Relaxed structures from a DFT study of Er in place of Li at the 180° domain wall on (11-20) in R3c LiNbO3

They can include metastable forms and reference structures, such as a clean host or a free molecule. Learned potentials proposed many of the starting structures, and made any amorphous part.

The defect with the wall at one place (ErLi43Nb44O132, charge +2), relaxed in r2SCAN+rVV10:
220
Lattice="9.2254 2.9541 0 -9.2254 5.9081 0 4.6119 1.4767 28.1051" pbc="T T T"
O -1.559 2.263 0.292
O 3.054 4.907 0.34
O -6.171 5.213 0.292
O -1.558 7.861 0.342
O 3.144 2.05 0.619
O -1.468 5.006 0.619
Nb 4.095 3.544 1.235
Nb -0.515 6.497 1.233
Nb -2.815 3.523 1.297
Li 0.177 3.576 1.312
Li 7.054 3.591 1.287
Nb -7.43 6.48 1.298
Li -4.433 6.53 1.315
Li 2.443 6.543 1.289
O 5.473 4.986 1.947
O 0.861 7.941 1.948
O 0.867 1.939 2.249
O 5.443 2.275 2.198
O 0.83 5.229 2.198
O -3.744 4.891 2.251
O -1.429 3.413 2.814
O -6.041 6.367 2.812
O 3.183 3.771 2.922
O -1.431 6.725 2.922
O 7.77 3.52 3.152
O 3.159 6.472 3.153
Nb -0.538 2.051 3.804
Li 2.484 2.096 3.793
Nb -5.152 5.006 3.806
Li -2.127 5.049 3.793
Nb 1.766 4.998 3.812
Li 4.76 4.995 3.805
Nb -2.843 7.947 3.808
Li 0.149 7.947 3.808
O 0.879 3.494 4.485
O -3.734 6.449 4.488
O 0.862 0.773 4.707
O -3.751 3.729 4.712
O 5.499 3.401 4.824
O 0.888 6.355 4.824
O 3.19 4.903 5.391
O -1.423 7.858 5.388
O -1.422 2.28 5.461
O -6.038 5.235 5.458
O 3.171 2.036 5.701
O -1.44 4.988 5.7
Nb -2.854 3.54 6.348
Li 0.143 3.539 6.345
Nb 4.081 3.549 6.323
Li 7.076 3.567 6.344
Nb -0.542 6.507 6.334
Li 2.461 6.525 6.341
Nb 1.75 0.593 6.35
Li -4.464 6.494 6.353
O 5.504 4.978 7.029
O 0.89 7.932 7.029
O 0.871 1.937 7.349
O 5.484 2.251 7.273
O 0.869 5.191 7.267
O -3.725 4.88 7.365
O -1.427 3.422 7.937
O -6.04 6.375 7.922
O 3.212 3.748 8.023
O -1.416 6.708 8.013
O 7.792 3.521 8.255
O 3.18 6.459 8.257
Nb -0.552 2.082 8.901
Li 2.476 2.086 8.857
Nb 6.388 2.051 8.888
Nb -5.164 5.034 8.887
Li -2.163 5.036 8.863
Nb 1.784 4.979 8.867
Li 4.779 5.012 8.879
Li 0.185 7.987 8.894
O 0.893 3.494 9.597
O -3.715 6.451 9.575
O 10.123 3.77 9.786
O 5.469 6.669 9.843
O 5.515 3.415 9.921
O 0.887 6.329 9.884
O 3.206 4.882 10.508
O -1.408 7.843 10.459
O 7.794 5.226 10.592
O 3.222 8.199 10.562
O 3.228 2.03 10.801
O -1.465 4.958 10.774
Nb -0.524 6.456 11.347
Nb 1.835 0.69 11.397
Nb 4.148 3.577 11.432
Li 2.45 6.54 11.429
Nb 6.372 6.474 11.448
Li 0.173 3.534 11.479
Li 7.165 3.511 11.484
Li -4.394 6.503 11.457
O 0.922 7.936 11.957
O 5.486 4.985 12.195
O 5.55 2.269 12.393
O 0.863 5.25 12.428
O 0.851 1.879 12.486
O -3.766 4.873 12.487
O -1.446 3.481 13.061
O 3.184 3.707 13.11
O -6.129 6.342 13.088
O -1.339 6.756 13.08
O 7.876 3.513 13.398
O 3.043 6.523 13.392
Li 2.485 2.045 14.043
Nb 1.876 4.912 14.021
Li -2.06 5.128 14.007
Nb 4.13 7.953 14.021
Nb 6.392 2.097 14.073
Li 4.816 5.03 14.105
Nb 8.654 5.137 14.087
Er 0.437 7.965 14.056
O 0.855 3.468 14.7
O -3.75 6.488 14.695
O 5.421 3.404 15.029
O 9.944 3.876 15.117
O 0.792 6.143 15.136
O 5.267 6.719 15.06
O -1.386 7.785 15.536
O 3.141 4.819 15.59
O 2.922 8.164 15.605
O 7.599 5.21 15.665
O 3.006 2.107 15.979
O -1.681 5.08 15.974
Li 8.272 3.569 16.649
Li 3.567 6.522 16.599
Li 1.29 3.553 16.682
Nb 4.305 3.606 16.695
Nb 11.272 3.625 16.693
Li -3.373 6.499 16.686
Nb 6.574 6.579 16.671
Nb -0.35 6.485 16.788
O 5.265 5.088 17.326
O 0.663 8.008 17.266
O 5.256 2.219 17.599
O 9.885 4.847 17.577
O 5.228 7.807 17.551
O 0.607 5.119 17.659
O 2.937 3.725 18.17
O -1.708 6.662 18.183
O 7.542 6.328 18.273
O 2.943 9.296 18.317
O 7.558 3.611 18.509
O 2.924 6.57 18.511
Li 3.635 2.104 19.212
Nb 6.608 2.171 19.222
Li -0.982 5.02 19.236
Nb 2.032 5.086 19.217
Li 5.96 5.067 19.218
Nb 8.96 5.058 19.234
Li 1.335 8.005 19.211
Nb 4.34 8.003 19.251
O 0.635 3.606 19.877
O -3.978 6.557 19.86
O 5.225 3.37 20.077
O 0.618 6.326 20.079
O 9.838 3.7 20.184
O 5.231 6.652 20.183
O 7.531 5.183 20.748
O 2.946 4.864 20.823
O -1.671 7.813 20.808
O 2.923 8.13 20.754
O 2.926 2.133 21.068
O -1.689 5.088 21.075
Li 8.274 3.572 21.749
Li 1.348 3.558 21.77
Nb 4.336 3.568 21.793
Li -3.25 6.507 21.762
Nb -0.263 6.525 21.767
Li 3.658 6.526 21.759
Nb 6.663 6.535 21.765
Nb 2.045 9.493 21.758
O 5.25 5.079 22.407
O 0.634 8.038 22.405
O 9.852 4.838 22.645
O 5.236 7.79 22.644
O 5.238 2.215 22.706
O 0.623 5.173 22.708
O 2.925 3.715 23.271
O -1.688 6.673 23.27
O 7.564 6.345 23.395
O 2.949 9.298 23.39
O 7.548 3.623 23.613
O 2.935 6.575 23.614
Li 3.664 2.123 24.3
Li 5.943 5.018 24.318
Li -0.948 5.083 24.292
Nb 2.037 5.086 24.301
Nb 8.963 5.062 24.306
Nb -2.564 8.031 24.296
Li 1.326 7.976 24.312
Nb 4.349 8.019 24.304
O 0.659 3.594 24.949
O -3.955 6.552 24.948
O 5.245 3.342 25.177
O 0.635 6.296 25.177
O 9.857 3.702 25.288
O 5.244 6.659 25.287
O 7.559 5.176 25.85
O 2.947 8.131 25.849
O 2.989 4.84 25.899
O -1.622 7.794 25.901
O 12.182 5.082 26.154
O 7.57 8.037 26.15
Li 1.376 3.522 26.817
Li 8.251 3.539 26.791
Li -3.241 6.478 26.815
Li 3.64 6.493 26.789
Nb 6.632 6.549 26.809
Nb 2.019 9.502 26.812
Nb 4.334 3.568 26.873
Nb -0.283 6.521 26.88
O 5.287 5.063 27.48
O 0.675 8.015 27.482
O 5.381 2.207 27.759
O 9.991 4.85 27.807
O 0.768 5.16 27.758
O 5.379 7.806 27.807

The defect with the wall at one place (ErLi43Nb44O132, charge +2), relaxed in r2SCAN+rVV10:
220
Lattice="9.2254 2.9541 0 -9.2254 5.9081 0 4.6119 1.4767 28.1051" pbc="T T T"
O -1.558 2.257 0.291
O 3.06 4.901 0.336
O -6.171 5.209 0.292
O -1.55 7.856 0.339
O 3.151 2.047 0.618
O -1.462 5.003 0.617
Nb 4.094 3.54 1.245
Nb -0.511 6.49 1.24
Nb -2.811 3.521 1.301
Li 0.183 3.573 1.315
Li 7.06 3.587 1.292
Nb -7.427 6.476 1.3
Li -4.431 6.528 1.319
Li 2.45 6.538 1.292
O 5.475 4.982 1.945
O 0.863 7.938 1.948
O 0.874 1.938 2.248
O 5.452 2.274 2.195
O -3.738 4.89 2.248
O 0.838 5.227 2.195
O -1.422 3.406 2.811
O -6.035 6.361 2.81
O 3.185 3.762 2.921
O -1.428 6.718 2.921
O 7.777 3.513 3.152
O 3.166 6.464 3.152
Nb -0.53 2.044 3.807
Li 2.485 2.087 3.798
Nb -5.147 5 3.808
Li -2.125 5.041 3.798
Nb 1.767 4.999 3.819
Li 4.765 4.995 3.808
Nb -2.841 7.946 3.812
Li 0.154 7.947 3.813
O 0.882 3.492 4.485
O -3.731 6.447 4.486
O 0.871 0.771 4.704
O -3.742 3.726 4.708
O 5.502 3.398 4.823
O 0.889 6.352 4.823
O 3.192 4.897 5.39
O -1.421 7.851 5.39
O -1.418 2.272 5.458
O -6.032 5.225 5.455
O 3.179 2.031 5.699
O -1.432 4.983 5.698
Nb 4.082 3.544 6.327
Li 7.082 3.56 6.35
Nb -0.542 6.502 6.343
Li 2.465 6.52 6.349
Nb 1.756 0.588 6.356
Nb -2.847 3.535 6.35
Li 0.146 3.533 6.351
Li -4.463 6.487 6.357
O 5.508 4.972 7.027
O 0.894 7.924 7.027
O 0.882 1.932 7.342
O 5.485 2.246 7.275
O 0.872 5.189 7.272
O -3.717 4.876 7.358
O -1.42 3.413 7.928
O -6.03 6.363 7.916
O 3.216 3.743 8.025
O -1.411 6.7 8.02
O 7.795 3.504 8.256
O 3.184 6.446 8.26
Nb 6.385 2.047 8.893
Nb -0.554 2.072 8.908
Li 2.484 2.078 8.856
Nb -5.152 5.02 8.889
Li -2.155 5.02 8.873
Nb 1.787 4.973 8.872
Li 4.796 5.01 8.884
Li 0.191 7.979 8.89
O 0.901 3.482 9.591
O -3.709 6.442 9.576
O 10.131 3.75 9.773
O 5.485 6.661 9.831
O 5.512 3.403 9.928
O 0.888 6.318 9.899
O 3.202 4.875 10.523
O -1.413 7.837 10.48
O 7.808 5.209 10.579
O 3.229 8.184 10.553
O 3.237 2.025 10.801
O -1.44 4.949 10.778
Nb 1.839 0.687 11.386
Nb 4.146 3.577 11.446
Nb -0.523 6.459 11.354
Li 2.47 6.542 11.441
Li 0.15 3.513 11.474
Li 7.166 3.53 11.494
Li -4.41 6.477 11.468
Nb 6.362 6.491 11.465
O 0.936 7.925 11.975
O 5.505 4.963 12.19
O 5.546 2.245 12.403
O 0.882 5.233 12.449
O 0.881 1.886 12.459
O -3.732 4.872 12.465
O -1.417 3.442 13.035
O 3.208 3.677 13.14
O -6.081 6.313 13.058
O -1.317 6.725 13.111
O 7.901 3.482 13.421
O 3.093 6.49 13.389
Nb 1.871 4.883 14.013
Li -2.136 5.027 14.049
Li 2.487 1.969 14.092
Nb 6.392 2.046 14.056
Li 4.874 5.003 14.134
Nb 8.662 5.115 14.092
Nb 4.085 7.947 14.067
Er 0.448 7.953 14.075
O 0.847 3.489 14.734
O -3.731 6.453 14.711
O 10.118 3.905 15.018
O 5.453 6.717 14.977
O 5.548 3.372 15.081
O 0.945 6.178 15.177
O 3.25 4.849 15.583
O -1.328 7.785 15.569
O 3.038 8.19 15.62
O 7.707 5.24 15.682
O 3.189 2.015 15.965
O -1.483 4.979 15.952
Li 2.509 6.493 16.546
Li 7.141 3.54 16.571
Li 0.118 3.577 16.628
Li -4.423 6.574 16.604
Nb 4.113 3.521 16.658
Nb -0.528 6.399 16.739
Nb 6.362 6.531 16.697
Nb 11.048 3.621 16.787
O 0.82 7.984 17.216
O 5.428 5.012 17.288
O 5.361 2.266 17.598
O 9.936 4.936 17.59
O 0.69 5.19 17.647
O 5.29 7.868 17.558
O 3.042 3.718 18.24
O 7.646 6.346 18.203
O 3.049 9.329 18.231
O -1.595 6.65 18.272
O 7.573 3.602 18.526
O 2.931 6.568 18.519
Li 3.66 2.093 19.247
Nb 6.594 2.165 19.213
Li 5.914 5.034 19.246
Nb 2.016 5.087 19.217
Li 1.282 7.972 19.248
Li -0.965 5.012 19.261
Nb 8.893 5.092 19.266
Nb 4.313 8.01 19.268
O 0.637 3.618 19.883
O -3.977 6.556 19.867
O 5.245 3.366 20.11
O 0.641 6.32 20.113
O 9.842 3.712 20.16
O 5.236 6.649 20.162
O 7.519 5.201 20.737
O 2.914 8.155 20.722
O 2.946 4.867 20.835
O -1.676 7.807 20.831
O 2.929 2.143 21.069
O -1.687 5.09 21.079
Li 8.243 3.57 21.746
Li 1.341 3.589 21.775
Nb 4.329 3.586 21.804
Nb 11.244 3.618 21.754
Li -3.257 6.54 21.764
Nb -0.278 6.548 21.778
Li 3.626 6.534 21.758
Nb 6.635 6.572 21.785
O 5.249 5.091 22.417
O 0.633 8.052 22.409
O 9.844 4.851 22.636
O 5.225 7.798 22.632
O 5.227 2.225 22.722
O 0.609 5.185 22.726
O 2.914 3.715 23.28
O -1.698 6.671 23.286
O 7.562 6.349 23.39
O 2.946 9.298 23.371
O 7.547 3.626 23.612
O 2.933 6.577 23.611
Li 3.663 2.126 24.295
Li 5.942 5.021 24.323
Li -0.942 5.088 24.291
Nb 2.03 5.092 24.3
Nb 8.958 5.062 24.316
Nb -2.569 8.038 24.301
Li 1.327 7.983 24.311
Nb 4.334 8.025 24.317
O -3.962 6.553 24.949
O 0.654 3.594 24.953
O 5.246 3.346 25.18
O 0.636 6.302 25.182
O 9.86 3.703 25.282
O 5.245 6.664 25.28
O 7.558 5.177 25.842
O 2.945 8.133 25.838
O 2.985 4.84 25.9
O -1.626 7.797 25.906
O 7.573 8.037 26.149
O 12.185 5.081 26.15
Li 1.378 3.527 26.818
Li 8.246 3.54 26.793
Nb 11.242 3.604 26.823
Li -3.237 6.482 26.817
Li 3.632 6.493 26.789
Nb 6.63 6.556 26.812
Nb 4.332 3.57 26.876
Nb -0.281 6.522 26.884
O 5.288 5.065 27.478
O 0.678 8.016 27.482
O 5.384 2.21 27.76
O 9.997 4.847 27.801
O 0.771 5.162 27.76
O 5.384 7.804 27.803
